Relaxed structures: P-3m1 ThCu2P2(10-11) on Fd-3m Si(100)

2 cells of ThCu2P2(10-11) on 4 of Si(100), with [1-210] along [011]; the film is strained by +4.6% and −3.9% in the plane and −1.2% along its normal. The learned potential PET-MAD placed the film on the substrate, for up to three pairs of terminations. DFT then relaxed up to 6 Å on each side of the interface, with the rest of the substrate held and the rest of the film rigid, and the same atoms of each slab alone.

The interface (32 Cu, 8 H, 32 P, 68 Si and 16 Th atoms), relaxed in r2SCAN+rVV10:
156
Lattice="3.8403 0 0 0 15.3612 0 0 0 60.48" pbc="T T F"
H 1.923 1.659 7.207
H 1.923 5.5 7.207
H 1.923 9.34 7.207
H 1.923 13.18 7.207
H 1.915 3.691 8.357
H 1.915 7.531 8.357
H 1.915 11.371 8.357
H 1.915 15.211 8.357
Si 1.92 2.223 8.581
Si 1.92 6.063 8.581
Si 1.92 9.904 8.581
Si 1.92 13.744 8.581
Si 3.839 1.895 9.872
Si 3.839 5.736 9.872
Si 3.839 9.576 9.872
Si 3.839 13.416 9.872
Si 0 3.818 11.229
Si 0 7.658 11.229
Si 0 11.498 11.229
Si 0 15.339 11.229
Si 1.92 0.002 12.585
Si 1.92 3.842 12.585
Si 1.92 7.683 12.585
Si 1.92 11.523 12.585
Si 1.92 1.92 13.939
Si 1.92 5.76 13.939
Si 1.92 9.601 13.939
Si 1.92 13.441 13.939
Si 0 1.92 15.297
Si 0 5.76 15.297
Si 0 9.601 15.297
Si 0 13.441 15.297
Si 0 0 16.655
Si 0 3.84 16.655
Si 0 7.681 16.655
Si 0 11.521 16.655
Si 1.92 0 18.013
Si 1.92 3.84 18.013
Si 1.92 7.681 18.013
Si 1.92 11.521 18.013
Si 1.92 1.92 19.37
Si 1.92 5.76 19.37
Si 1.92 9.601 19.37
Si 1.92 13.441 19.37
Si 0 1.92 20.728
Si 0 5.76 20.728
Si 0 9.601 20.728
Si 0 13.441 20.728
Si 0 0 22.086
Si 0 3.84 22.086
Si 0 7.681 22.086
Si 0 11.521 22.086
Si 1.92 0 23.444
Si 1.92 3.84 23.444
Si 1.92 7.681 23.444
Si 1.92 11.521 23.444
Si 1.92 1.92 24.801
Si 1.92 5.76 24.801
Si 1.92 9.601 24.801
Si 1.92 13.441 24.801
Si 0.004 1.905 26.171
Si 3.812 5.768 26.17
Si 3.837 9.59 26.159
Si 0.022 13.448 26.168
Si 3.729 3.837 27.51
Si 3.619 7.685 27.537
Si 0.076 11.515 27.501
Si 0.2 15.352 27.554
Si 1.787 3.853 28.873
Si 1.649 7.74 28.93
Si 2.013 11.534 28.868
Si 2.169 0.021 28.96
Si 1.68 1.958 30.218
Si 1.771 5.772 30.193
Si 2.102 9.665 30.223
Si 2.557 13.394 30.196
Cu 0.687 12.357 31.524
Cu 2.894 4.524 31.938
Th 0.759 0.021 32.136
P 2.748 2.257 32.24
Th 2.935 7.714 32.156
P 0.97 10.013 32.205
P 0.949 5.603 32.373
P 2.628 13.253 32.487
Cu 0.89 3.326 33.106
Cu 2.874 11.018 33.073
Cu 0.966 6.439 34.612
Cu 2.765 14.126 34.663
P 2.88 7.538 35.105
P 0.85 15.225 35.101
Th 2.782 1.992 35.202
Th 0.949 9.667 35.186
P 0.884 4.141 35.304
P 2.849 11.809 35.296
Cu 2.824 5.267 36.009
Cu 0.902 12.933 36.009
Cu 0.905 0.594 37.385
Cu 2.825 8.274 37.385
P 2.825 1.689 38.093
P 0.905 9.37 38.093
Th 0.904 3.815 38.19
Th 2.824 11.496 38.19
P 2.823 5.941 38.281
P 0.903 13.621 38.281
Cu 0.902 7.033 38.99
Cu 2.822 14.713 38.99
Cu 2.825 2.301 40.403
Cu 0.905 9.982 40.403
P 0.905 3.397 41.111
P 2.825 11.078 41.111
Th 2.824 5.523 41.208
Th 0.904 13.203 41.208
P 0.903 7.649 41.298
P 2.823 15.329 41.298
Cu 0.902 1.06 42.007
Cu 2.822 8.74 42.007
Cu 0.905 4.009 43.421
Cu 2.825 11.69 43.421
P 2.825 5.105 44.128
P 0.905 12.785 44.128
Th 0.904 7.23 44.225
Th 2.824 14.911 44.225
P 0.903 1.675 44.316
P 2.823 9.356 44.316
Cu 2.822 2.767 45.025
Cu 0.902 10.448 45.025
Cu 2.825 5.717 46.439
Cu 0.905 13.397 46.439
P 0.905 6.812 47.146
P 2.825 14.493 47.146
Th 0.904 1.258 47.243
Th 2.824 8.938 47.243
P 2.823 3.383 47.334
P 0.903 11.064 47.334
Cu 0.902 4.475 48.043
Cu 2.822 12.156 48.043
Cu 0.905 7.424 49.456
Cu 2.825 15.105 49.456
P 0.905 0.912 50.122
P 2.825 8.593 50.122
Th 2.825 3.04 50.22
Th 0.905 10.721 50.22
P 0.904 5.194 50.333
P 2.824 12.875 50.333
Cu 2.825 6.342 50.987
Cu 0.905 14.023 50.987
Cu 0.905 1.772 52.335
Cu 2.825 9.453 52.335
P 2.825 2.837 53.142
P 0.904 10.518 53.142
Th 0.906 4.987 53.16
Th 2.826 12.667 53.16
Cu 2.826 0.507 53.271
P 2.826 7.033 53.324
Cu 0.906 8.188 53.271
P 0.906 14.713 53.324

The strained slab of P-3m1 ThCu2P2(10-11) alone (32 Cu, 32 P and 16 Th atoms), relaxed in r2SCAN+rVV10:
80
Lattice="3.8403 0 0 0 15.3612 0 0 0 34.56" pbc="T T F"
Cu 2.811 4.588 6.67
P 0.89 5.726 6.65
Cu 0.89 12.269 6.67
P 2.811 13.406 6.65
Th 0.89 0.086 6.834
P 2.811 2.25 6.826
Th 2.811 7.766 6.834
P 0.89 9.93 6.826
Cu 0.89 3.309 7.588
Cu 2.811 10.99 7.588
Cu 0.891 6.387 8.995
Cu 2.811 14.068 8.995
P 2.811 7.515 9.673
P 0.891 15.195 9.673
Th 2.811 2.003 9.751
P 0.89 4.136 9.847
Th 0.891 9.684 9.751
P 2.811 11.816 9.847
Cu 2.811 5.271 10.547
Cu 0.89 12.951 10.547
Cu 0.891 0.593 11.947
Cu 2.812 8.274 11.947
P 2.812 1.689 12.655
P 0.892 9.37 12.655
Th 0.891 3.815 12.752
P 2.81 5.941 12.842
Th 2.811 11.495 12.752
P 0.889 13.621 12.842
Cu 0.889 7.032 13.552
Cu 2.809 14.713 13.552
Cu 2.812 2.301 14.965
Cu 0.891 9.982 14.965
P 0.892 3.397 15.672
P 2.812 11.077 15.672
Th 2.811 5.523 15.769
Th 0.891 13.203 15.769
P 0.889 7.648 15.86
P 2.81 15.329 15.86
Cu 0.889 1.06 16.569
Cu 2.809 8.74 16.569
Cu 0.891 4.009 17.983
Cu 2.812 11.689 17.983
P 2.812 5.104 18.69
P 0.892 12.785 18.69
Th 0.891 7.23 18.787
Th 2.811 14.911 18.787
P 0.889 1.675 18.878
P 2.81 9.356 18.878
Cu 2.809 2.767 19.587
Cu 0.889 10.448 19.587
Cu 2.812 5.716 21
Cu 0.891 13.397 21
P 0.892 6.812 21.708
P 2.812 14.493 21.708
Th 0.891 1.257 21.805
Th 2.811 8.938 21.805
P 2.81 3.383 21.895
P 0.889 11.064 21.895
Cu 0.889 4.475 22.605
Cu 2.809 12.155 22.605
Cu 0.891 7.424 24.018
Cu 2.812 15.105 24.018
P 0.892 0.912 24.683
P 2.812 8.592 24.683
Th 2.812 3.04 24.782
Th 0.892 10.721 24.782
P 0.891 5.194 24.894
P 2.811 12.874 24.894
Cu 2.812 6.342 25.549
Cu 0.891 14.023 25.549
Cu 0.892 1.772 26.897
Cu 2.812 9.453 26.897
P 2.811 2.837 27.704
Th 0.893 4.987 27.722
P 0.891 10.518 27.704
Th 2.813 12.667 27.722
Cu 2.813 0.507 27.833
Cu 0.893 8.187 27.833
P 2.813 7.032 27.886
P 0.893 14.713 27.886
